Relaxed surfaces of Zn4Ge3Be3O13 (P-43n)

Miller indices refer to the conventional cell with roughly a = 8.1 Å. A slab's termination, or an adsorbate's site, needn't be the most stable one. Unless it was free, the lattice is the bulk crystal's, which may come from another functional.

A (110) slab (12 Be, 12 Ge, 52 O and 16 Zn atoms), relaxed in r2SCAN:
92
Lattice="8.0733 0 0 0 11.4174 0 0 0 25.503" pbc="T T F"
O 4.863 3.98 6.752
O 1.087 1.379 6.953
Zn 5.68 2.323 7.012
O 4.596 0.789 7.123
Zn 2.886 1.464 7.261
Ge 4.12 4.244 8.273
O 3.254 5.796 8.263
Ge 0.151 1.436 8.392
O 6.97 2.67 8.44
O 2.969 8.366 8.435
O 7.256 11.384 8.448
O 7.061 8.792 8.454
O 2.871 3.041 8.551
Be 3.868 7.171 8.63
Be 7.886 10.032 8.717
Zn 5.283 11.408 8.716
Zn 1.558 5.762 9.082
O 5.179 4.21 9.697
O 5.033 7.129 9.651
O 1.022 10.087 9.708
Be 6.103 2.855 9.847
Ge 6.044 8.562 9.814
Ge 2.034 8.669 9.841
O 1.118 1.577 9.863
Be 2.051 2.904 9.922
O 5.214 1.517 10.03
O 5.029 9.991 10.013
O 1.118 4.236 10.051
O 1 7.247 10.072
Zn 5.21 5.666 11.013
Zn 1.191 0.09 11.133
O 6.962 2.977 11.238
O 3.15 11.4 11.246
Ge 4.065 1.476 11.33
O 2.965 2.836 11.263
O 7.158 5.824 11.26
Be 8.041 7.198 11.328
O 7.001 8.427 11.292
O 3.01 8.782 11.301
Be 4.041 10.037 11.29
Ge 8.05 4.328 11.378
O 4.935 9.966 12.645
O 4.041 5.746 12.712
O 0.895 7.259 12.652
Zn 2.856 7.42 12.733
Zn 6.899 9.786 12.713
O 0.004 0.037 12.791
Zn 6.893 1.711 12.77
Zn 2.862 4.078 12.789
O 4.931 1.55 12.851
O 0.898 4.258 12.858
Ge 4.013 10.037 14.125
O 3.122 0.116 14.243
Be 4.004 1.489 14.175
O 2.964 2.719 14.211
O 7.046 3.074 14.202
Be 0.005 4.329 14.213
Ge 0.029 7.185 14.172
O 7.002 8.545 14.24
O 7.186 5.692 14.257
O 2.925 8.686 14.265
Zn 5.227 5.799 14.369
Zn 1.173 11.375 14.49
O 5.037 1.538 15.431
O 0.992 4.283 15.49
O 1.178 7.225 15.473
O 5.155 9.945 15.452
O 5.155 7.285 15.64
Be 6.088 8.613 15.581
Ge 2.007 2.854 15.689
Ge 6.07 2.961 15.662
Be 2.067 8.563 15.656
O 5.059 4.379 15.795
O 1.143 9.918 15.806
O 0.997 1.42 15.852
Zn 5.595 0.053 16.421
Be 3.849 4.324 16.786
Zn 1.247 5.7 16.787
Be 7.904 1.462 16.873
O 3.025 3.083 17.049
O 6.907 8.75 16.952
O 7.006 2.658 17.068
O 3.219 5.675 17.055
Ge 4.187 7.145 17.111
O 2.933 8.379 17.063
O 7.291 0.087 17.24
Ge 0.084 9.953 17.23
Zn 6.923 7.172 18.242
O 0.559 6.497 18.38
O 5.123 7.087 18.55
Zn 1.644 8.031 18.491
O 0.827 9.689 18.751

A (211) slab (24 Be, 24 Ge, 104 O and 32 Zn atoms), relaxed in r2SCAN with the first 80 atoms held:
184
Lattice="11.4174 0 0 0 13.9834 0 0 0 28.1163" pbc="T T F"
Ge 4.282 3.496 11.219
Be 7.136 3.496 11.219
Be 4.282 10.488 11.219
Ge 7.136 10.488 11.219
O 7.14 5.121 11.307
O 4.205 5.24 11.349
O 1.504 5.367 11.259
O 4.277 12.113 11.307
O 7.213 12.232 11.349
O 9.913 12.359 11.259
O 8.485 0.46 12.003
O 3.005 0.579 12.045
O 0 2.331 12.043
Zn 0 4.36 12.043
Be 2.854 5.826 12.043
Ge 8.563 5.826 12.043
O 2.932 7.452 12.003
O 8.412 7.571 12.045
O 0 9.322 12.043
Zn 0 11.351 12.043
Ge 2.854 12.818 12.043
Be 8.563 12.818 12.043
O 5.636 0.586 12.175
O 5.781 7.577 12.175
O 7.21 2.909 12.735
O 4.208 9.901 12.735
O 4.208 2.791 12.819
O 7.21 9.782 12.819
Be 4.282 1.165 12.867
Ge 7.136 1.165 12.867
Ge 4.282 8.157 12.867
Be 7.136 8.157 12.867
O 2.776 5.247 13.562
O 8.641 12.238 13.562
O 8.714 5.247 13.688
O 11.345 5.367 13.738
O 2.704 12.238 13.688
O 0.073 12.359 13.738
Zn 0 1.654 13.956
Zn 0 8.646 13.956
O 4.277 0.706 14.428
Zn 4.052 3.985 14.382
Zn 7.365 3.985 14.382
O 7.14 7.698 14.428
Zn 4.052 10.977 14.382
Zn 7.365 10.977 14.382
Ge 1.427 5.826 14.515
Be 9.99 5.826 14.515
Be 1.427 12.818 14.515
Ge 9.99 12.818 14.515
O 1.431 0.46 14.603
O 9.913 0.579 14.645
O 7.213 0.706 14.554
O 9.986 7.452 14.603
O 1.504 7.571 14.645
O 4.205 7.698 14.554
Ge 2.854 1.165 15.339
Be 8.563 1.165 15.339
O 8.641 2.791 15.299
O 2.704 2.909 15.341
O 5.709 4.661 15.339
Zn 5.709 6.69 15.339
Be 2.854 8.157 15.339
Ge 8.563 8.157 15.339
O 2.776 9.782 15.299
O 8.714 9.901 15.341
O 5.709 11.653 15.339
Zn 5.709 13.682 15.339
O 0.073 2.916 15.471
O 11.345 9.908 15.471
O 9.916 5.24 16.031
O 1.501 12.232 16.031
O 1.501 5.121 16.115
O 9.916 12.113 16.115
Be 1.427 3.496 16.163
Ge 9.99 3.496 16.163
Ge 1.427 10.488 16.163
Be 9.99 10.488 16.163
O 8.485 0.586 16.858
O 2.932 7.577 16.858
O 2.884 0.498 6.868
O 8.533 7.49 6.868
O 11.322 0.779 7.108
O 0.095 7.771 7.108
Ge 1.497 1.018 7.713
Ge 9.921 8.01 7.713
O 6.994 2.993 7.827
Zn 0.001 3.759 7.829
O 4.423 9.985 7.827
Zn -0.001 10.751 7.829
O 1.621 2.807 7.921
O 9.827 2.756 7.905
O 1.591 9.748 7.905
O 9.796 9.799 7.921
Be 10.249 1.264 8.04
Be 1.168 8.256 8.04
Zn 7.481 6.572 8.098
Zn 3.937 13.564 8.098
Ge 8.394 3.48 8.678
O 2.713 5.056 8.658
O 8.728 5.192 8.694
Ge 3.024 10.471 8.678
O 8.705 12.047 8.658
O 2.689 12.184 8.694
Zn 6.003 1.84 8.878
Be 2.594 3.564 8.857
O 11.356 5.268 8.929
Zn 5.414 8.832 8.878
Be 8.823 10.556 8.857
O 0.061 12.26 8.929
O 5.448 0.101 9.007
O 5.969 7.093 9.007
O 1.537 0.439 9.426
O 9.869 0.606 9.404
O 9.881 7.431 9.426
O 1.548 7.598 9.404
Be 9.971 5.818 9.56
Ge 1.491 5.85 9.558
Be 1.447 12.81 9.56
Ge 9.927 12.842 9.558
O 2.977 2.868 10.2
O 8.441 9.859 10.2
O 8.397 2.921 10.363
O 5.775 3.062 10.438
O 3.021 9.912 10.363
O 5.642 10.054 10.438
Zn 5.698 6.29 10.693
Zn 5.719 13.282 10.693
Zn 1.662 1.58 11.017
Zn 9.755 8.572 11.017
Zn 9.726 1.685 11.1
O 9.985 5.38 11.128
Zn 1.691 8.677 11.1
O 1.432 12.372 11.128
O 3.03 0.566 16.959
O 5.689 0.8 16.972
O 8.388 7.558 16.959
O 5.728 7.792 16.972
Zn 5.664 4.002 17.36
Zn 5.753 10.994 17.36
Be 4.316 1.206 17.722
Zn 1.69 6.253 17.717
Zn 9.732 6.307 17.698
Be 7.101 8.198 17.722
Zn 9.727 13.244 17.717
Zn 1.685 13.299 17.698
O 1.383 3.083 17.758
O 10.034 10.075 17.758
Ge 7.162 1.171 17.858
O 4.197 2.841 17.853
O 9.898 3.093 17.891
Ge 4.255 8.163 17.858
O 7.22 9.833 17.853
O 1.519 10.085 17.891
O 7.224 2.94 18.009
O 4.194 9.932 18.009
Zn 0.008 1.848 18.189
Zn 11.41 8.84 18.189
O 11.413 0.023 18.263
O 0.005 7.015 18.263
Be 8.521 3.668 18.388
Be 2.897 10.66 18.388
Ge 2.796 3.367 18.793
O 8.453 5.14 18.774
Ge 8.621 10.359 18.793
O 2.965 12.132 18.774
O 2.926 5.128 18.86
O 8.492 12.12 18.86
O 5.617 5.17 19.071
O 5.8 12.161 19.071
O 4.306 0.632 19.154
O 7.111 7.624 19.154
Be 4.22 5.89 19.255
Be 7.197 12.881 19.255
O 7.326 0.399 19.38
O 4.091 7.391 19.38
Ge 7.112 5.951 19.65
Ge 4.306 12.943 19.65
O 2.515 2.653 20.345
O 8.902 9.645 20.345
Zn 3.325 1.083 20.835
Zn 8.092 8.075 20.835
O 7.589 6.307 21.292
O 3.829 13.299 21.292

A (111) slab (18 Be, 18 Ge, 78 O and 24 Zn atoms), relaxed in r2SCAN with the first 63 atoms held:
138
Lattice="11.4174 0 0 5.7087 9.8878 0 0 0 28.8038" pbc="T T F"
Zn 11.417 1.913 11.256
Zn 7.365 8.931 11.256
Zn 15.469 8.931 11.256
Zn 11.417 6.592 11.631
O 0 0 11.933
O 7.21 0.777 12.393
O 2.776 3.256 12.393
O 7.14 5.856 12.393
O 4.208 0.693 12.511
O 8.714 3.298 12.511
O 11.345 3.428 12.518
O 4.205 5.898 12.511
O 14.194 8.111 12.518
O 8.714 8.237 12.518
O 9.986 5.681 12.639
O 12.922 5.807 12.639
O 11.345 8.287 12.639
Be 9.99 4.12 13.098
Ge 12.845 4.12 13.098
Ge 8.563 6.592 13.098
Be 14.272 6.592 13.098
Be 9.99 9.064 13.098
Ge 12.845 9.064 13.098
Zn 4.052 2.339 13.587
Zn 7.365 2.339 13.587
Zn 5.709 5.209 13.587
Zn 0 0 13.962
O 5.709 3.296 14.263
O 9.916 4.072 14.723
O 14.35 6.552 14.723
O 9.986 9.151 14.723
O 8.641 1.519 14.849
O 2.704 1.645 14.849
O 12.918 3.988 14.842
O 8.412 6.594 14.842
O 5.781 6.724 14.849
O 12.922 9.193 14.842
O 11.49 1.695 14.969
O 7.14 8.977 14.969
O 15.622 9.103 14.969
Ge 2.854 0 15.429
Be 8.563 0 15.429
Be 1.427 2.472 15.429
Ge 9.99 2.472 15.429
Ge 4.282 7.416 15.429
Be 7.136 7.416 15.429
Zn 9.761 5.635 15.917
Zn 13.074 5.635 15.917
Zn 11.417 8.505 15.917
Zn 5.709 3.296 16.292
O 11.417 6.592 16.594
O 12.849 2.56 17.054
O 7.21 7.368 17.054
O 14.194 9.848 17.054
O 3.005 0.002 17.173
O 5.636 0.132 17.179
O 9.913 2.602 17.173
O 8.485 4.815 17.179
O 3.005 4.941 17.179
O 4.208 7.284 17.173
O 4.277 2.386 17.3
O 7.213 2.512 17.3
O 5.636 4.991 17.3
Zn 0 0 7.397
O 12.65 4.254 7.749
O 8.777 6.694 7.749
O 12.826 8.828 7.749
O 8.726 1.52 7.803
O 2.662 1.571 7.803
O 5.738 6.797 7.803
O 11.315 1.816 7.865
O 15.604 8.891 7.865
O 7.332 9.068 7.865
Ge 12.842 2.646 8.324
Ge 7.288 7.331 8.324
Ge 14.122 9.798 8.324
Be 2.569 0.234 8.491
Be 9.931 2.108 8.491
Be 4.627 7.546 8.491
Zn 12.865 5.419 9.156
Zn 9.678 5.924 9.156
Zn 11.709 8.432 9.156
O 11.417 6.592 9.689
Zn 5.709 3.296 9.833
O 10.019 2.647 9.963
O 15.533 7.353 9.963
O 8.7 9.776 9.963
O 12.882 2.624 10.123
O 7.249 7.307 10.123
O 14.121 9.844 10.123
O 5.785 0.164 10.151
O 2.958 4.796 10.151
O 8.383 4.928 10.151
O 7.232 2.347 10.304
O 4.125 2.451 10.304
O 5.769 5.09 10.304
Ge 4.269 0.771 10.782
Be 7.195 0.79 10.784
Be 2.795 3.262 10.784
Ge 8.615 3.311 10.782
Ge 4.242 5.806 10.782
Be 7.136 5.836 10.784
Be 4.279 0.817 17.776
Ge 7.138 0.84 17.802
Ge 2.867 3.286 17.802
Be 8.57 3.297 17.776
Be 4.277 5.774 17.776
Ge 7.121 5.762 17.802
Zn 11.391 1.889 18.326
Zn 15.504 8.92 18.326
Zn 7.358 8.967 18.326
O 0 0 18.556
Zn 11.417 6.592 18.602
O 4.173 0.768 19.33
O 8.666 3.229 19.33
O 4.288 5.89 19.33
O 7.162 0.622 19.539
O 2.667 3.374 19.539
O 12.822 5.689 19.546
O 9.933 5.827 19.546
O 7.297 5.891 19.539
O 11.497 8.26 19.546
O 11.443 3.39 19.776
Be 12.782 4.165 19.809
Be 8.633 6.624 19.809
O 8.632 8.171 19.776
O 14.178 8.215 19.776
Be 12.837 8.987 19.809
Ge 9.897 4.15 20.187
Ge 14.293 6.496 20.187
Ge 10.063 9.13 20.187
Zn 5.491 1.485 20.791
Zn 7.386 4.013 20.791
Zn 4.249 4.39 20.791
O 5.709 3.296 20.995
O 9.054 4.345 21.678
O 14.545 5.669 21.678
O 10.653 9.762 21.678
